Relaxed point defects in In2Li2Mg5O9 (C2/m)

Each is one defect in a periodic cell, named by the atoms that it adds and removes. Nearby atoms may have rearranged, and its site needn't be the most stable one. Unless it was free, the lattice is the bulk crystal's, which may come from another functional.

One interstitial H atom (HIn10Li10Mg25O45, charge +1), loosely relaxed in r2SCAN+rVV10:
91
Lattice="9.5882 0 0.0954 2.9452 -4.2597 -8.648 -1.8489 6.3895 -8.6957" pbc="T T T"
In 2.454 2.129 -16.791
O 7.395 2.136 -16.668
Li 5.256 2.229 -16.134
O 10.141 2.12 -15.75
O 3.425 2.142 -14.823
Mg 8.337 2.135 -14.785
H 5.934 1.636 -14.599
Mg 1.532 2.13 -13.905
O 6.334 2.133 -13.872
Mg 6.355 -0.184 -13.807
O 11.145 0.004 -13.802
O 4.435 0.008 -12.966
O 4.417 4.248 -12.97
Mg 9.22 -0.009 -12.909
Mg 4.335 2.141 -12.914
O 9.192 2.123 -12.918
Mg 9.201 4.256 -12.918
Mg 2.501 -0.011 -12.057
O 2.47 2.131 -12.057
O 7.26 4.223 -12.054
Mg 2.493 4.266 -12.064
O 7.277 -0.007 -12.02
Mg 7.333 2.109 -11.958
Mg 0.578 2.13 -11.162
O 5.404 -2.134 -11.109
Mg 10.165 -2.133 -11.079
Mg 5.359 0.007 -11.12
O 5.414 2.13 -11.118
O 0.602 4.259 -11.143
Mg 5.368 4.253 -11.128
O 10.196 0.002 -11.046
Li 3.439 -2.132 -10.312
Li 8.255 -0.007 -10.265
Li 3.437 2.127 -10.291
Li 8.238 4.26 -10.281
O 8.27 -2.137 -10.088
O 3.48 0.003 -10.136
O 8.278 2.132 -10.078
O 3.474 4.26 -10.12
In 6.338 -2.092 -9.168
O 11.011 -2.136 -9.151
In 1.565 -0.002 -9.189
O 6.21 0.018 -9.193
O 1.441 2.135 -9.211
In 1.555 4.249 -9.195
O 6.215 4.261 -9.196
In 6.351 2.137 -9.136
O 4.464 -2.134 -8.05
In 9.127 -2.118 -8.057
In 4.32 -0.003 -8.095
O -0.297 4.265 -8.074
In 4.338 4.259 -8.086
O 9.261 0.004 -7.991
O 4.454 2.135 -8.028
In 9.127 2.136 -8.04
O 7.2 -2.152 -7.12
O 2.406 -0.015 -7.143
O 7.204 2.139 -7.097
O 2.446 4.435 -7.078
Li 2.439 -2.12 -6.963
Li 2.43 2.05 -6.968
Li 7.229 0.017 -6.931
Li 7.241 4.247 -6.903
O 0.503 2.139 -6.179
Mg 5.307 -2.139 -6.115
O 10.055 -2.145 -6.085
O 5.282 -0.012 -6.137
Mg 10.111 0 -6.064
Mg 5.334 2.105 -6.113
Mg 0.526 4.28 -6.147
O 5.26 4.261 -6.111
O 3.394 -2.138 -5.207
Mg 8.159 -2.063 -5.19
Mg 3.379 -0.022 -5.211
O 8.199 0.007 -5.169
O 3.407 2.085 -5.208
Mg 8.18 2.133 -5.165
O 1.462 -0.013 -4.314
Mg 6.265 -0.003 -4.273
Mg 1.454 2.108 -4.304
O 6.264 2.123 -4.267
O 4.335 -0.014 -3.371
O -0.461 2.128 -3.423
Mg 4.369 2.093 -3.352
Mg 9.147 -0.001 -3.323
Mg 2.419 -0.007 -2.475
O 7.252 -0.009 -2.411
Li 5.316 -0.007 -1.65
O 0.532 -0.014 -1.489
O 3.28 0.009 -0.524
In 8.191 0 -0.456

One interstitial H atom (HIn10Li10Mg25O45, charge -1), loosely relaxed in r2SCAN+rVV10:
91
Lattice="9.5882 0 0.0954 2.9452 -4.2597 -8.648 -1.8489 6.3895 -8.6957" pbc="T T T"
In 2.501 2.141 -16.791
O 7.39 2.159 -16.677
O 10.157 2.12 -15.772
Li 5.396 2.137 -15.609
Mg 8.267 2.126 -14.781
O 3.443 2.167 -14.804
Mg 6.345 -0.015 -13.879
Mg 1.538 2.122 -13.927
O 6.357 2.13 -13.865
O 11.159 -0.009 -13.813
O 4.425 0 -12.959
Mg 4.42 2.134 -12.968
O 9.226 2.12 -12.969
Mg 9.218 -0.014 -12.929
Mg 9.205 4.249 -12.935
Mg 2.512 -0.01 -12.065
O 7.267 -0.037 -12.069
O 2.479 2.123 -12.08
Mg 2.481 4.254 -12.077
Mg 7.307 2.099 -12.039
O 7.275 4.247 -12.036
Mg 0.565 2.104 -11.192
O 0.582 4.254 -11.162
Mg 5.323 4.266 -11.169
O 5.397 -2.127 -11.109
Mg 10.165 -2.129 -11.081
Mg 5.377 0.019 -11.123
O 10.23 -0.033 -11.08
O 5.402 2.128 -11.118
Li 3.449 -2.121 -10.318
Li 8.247 0 -10.325
O 8.31 1.934 -10.279
Li 3.473 2.136 -10.33
Li 8.241 4.221 -10.329
O 3.416 4.259 -10.189
O 8.271 -2.116 -10.092
O 3.469 0.003 -10.14
O 5.978 4.356 -9.323
In 1.542 0.025 -9.189
O 6.208 0.019 -9.214
O 1.391 2.14 -9.237
In 1.578 4.268 -9.203
In 6.352 -2.106 -9.147
O 11.014 -2.12 -9.149
In 6.426 2.191 -9.146
H 7.744 3.461 -8.608
O 4.462 -2.12 -8.05
In 9.121 -2.107 -8.053
In 4.345 0.026 -8.108
O 4.498 2.139 -8.064
In 9.053 2.19 -8.059
In 4.306 4.267 -8.101
O 9.268 0.019 -7.988
O -0.088 4.358 -7.972
O 2.417 0.002 -7.157
O 7.201 -2.117 -7.1
O 2.469 4.258 -7.11
Li 2.439 -2.122 -6.98
Li 2.409 2.133 -6.967
Li 7.233 0.003 -6.88
O 7.17 1.942 -6.927
Li 7.24 4.211 -6.878
O 0.489 2.125 -6.178
Mg 5.306 -2.125 -6.115
O 10.079 -2.126 -6.095
O 5.246 -0.031 -6.122
Mg 10.101 0.017 -6.076
Mg 5.323 2.106 -6.113
Mg 0.565 4.262 -6.125
O 5.306 4.251 -6.147
O 3.39 -2.135 -5.217
Mg 8.182 -2.133 -5.176
Mg 3.371 -0.006 -5.228
O 3.401 2.115 -5.221
Mg 8.177 2.098 -5.164
O 8.212 -0.038 -5.137
O 6.255 -2.127 -4.281
O 1.471 -0.004 -4.322
Mg 6.259 0.006 -4.277
Mg 1.472 2.123 -4.318
O 6.252 2.124 -4.248
O 4.317 -0.001 -3.388
O -0.449 2.118 -3.427
Mg 4.349 2.125 -3.379
Mg 9.147 -0.012 -3.321
Mg 2.418 -0.001 -2.479
O 7.238 0.034 -2.438
Li 5.283 0.008 -1.639
O 0.53 -0.015 -1.489
O 3.289 0.03 -0.575
In 8.183 0.011 -0.46

One interstitial H atom (HIn10Li10Mg25O45, atomic moments summing to 0.7 μB), loosely relaxed in r2SCAN+rVV10:
91
Lattice="9.5882 0 0.0954 2.9452 -4.2597 -8.648 -1.8489 6.3895 -8.6957" pbc="T T T"
In 2.489 2.126 -16.793
O 7.408 2.131 -16.689
O 10.151 2.103 -15.762
Li 5.384 2.128 -15.609
O 3.432 2.134 -14.825
Mg 8.257 2.126 -14.768
Mg 6.336 -0.01 -13.865
Mg 1.537 2.124 -13.919
O 6.352 2.122 -13.864
O 11.149 -0.01 -13.806
O 4.424 -0.007 -12.961
Mg 4.417 2.125 -12.973
Mg 9.209 -0.011 -12.908
O 9.214 2.121 -12.933
Mg 2.509 -0.01 -12.065
O 2.482 2.123 -12.081
Mg 2.495 4.254 -12.084
O 7.28 -0.015 -12.036
Mg 7.3 2.115 -12.03
O 7.274 4.25 -12.044
Mg 0.575 2.115 -11.182
O 0.597 4.251 -11.162
Mg 5.34 4.257 -11.167
O 5.403 -2.137 -11.106
Mg 10.164 -2.136 -11.085
Mg 5.374 -0.003 -11.128
O 10.206 -0.013 -11.062
O 5.404 2.122 -11.117
Li 8.28 4.274 -10.393
Li 3.45 -2.131 -10.325
Li 8.244 0.002 -10.283
Li 3.463 2.125 -10.338
O 3.456 4.254 -10.165
O 8.275 -2.135 -10.095
O 3.478 -0.004 -10.142
O 8.28 2.064 -10.129
O 6.067 4.282 -9.276
O 11.013 -2.135 -9.153
In 1.558 -0.001 -9.194
O 6.212 -0.001 -9.205
O 1.412 2.128 -9.248
In 6.359 2.139 -9.152
In 1.583 4.259 -9.205
In 6.356 -2.13 -9.147
H 7.741 3.858 -8.603
O 4.462 -2.135 -8.052
In 9.12 -2.13 -8.056
In 4.331 0.001 -8.104
O 4.475 2.128 -8.05
In 4.303 4.258 -8.095
O 9.265 0 -7.996
In 9.117 2.139 -8.048
O -0.18 4.281 -8.022
O 2.41 -0.003 -7.155
O 7.201 -2.135 -7.107
O 7.198 2.065 -7.073
O 2.429 4.253 -7.133
Li 2.438 -2.131 -6.981
Li 2.424 2.123 -6.958
Li 7.232 0.003 -6.913
Li 7.198 4.271 -6.811
O 0.486 2.12 -6.178
Mg 5.309 -2.133 -6.121
O 10.074 -2.136 -6.099
O 5.269 -0.012 -6.14
Mg 10.105 -0.003 -6.071
Mg 5.313 2.115 -6.117
Mg 0.547 4.254 -6.13
O 5.291 4.25 -6.14
O 3.397 -2.139 -5.224
Mg 8.175 -2.135 -5.184
Mg 3.378 -0.006 -5.228
O 8.2 -0.014 -5.165
O 3.406 2.121 -5.215
Mg 8.178 2.113 -5.171
O 6.258 -2.135 -4.287
Mg 11.061 -2.138 -4.251
O 1.47 -0.009 -4.324
Mg 6.261 -0.003 -4.282
Mg 1.475 2.119 -4.316
O 6.263 2.123 -4.274
O 4.327 -0.007 -3.39
O -0.456 2.119 -3.429
Mg 4.355 2.122 -3.375
Mg 9.145 -0.006 -3.334
Mg 2.425 -0.003 -2.485
O 7.248 0.005 -2.427
Li 5.296 -0.002 -1.642
O 0.532 -0.027 -1.492
O 3.273 0.002 -0.562
In 8.194 -0.004 -0.46
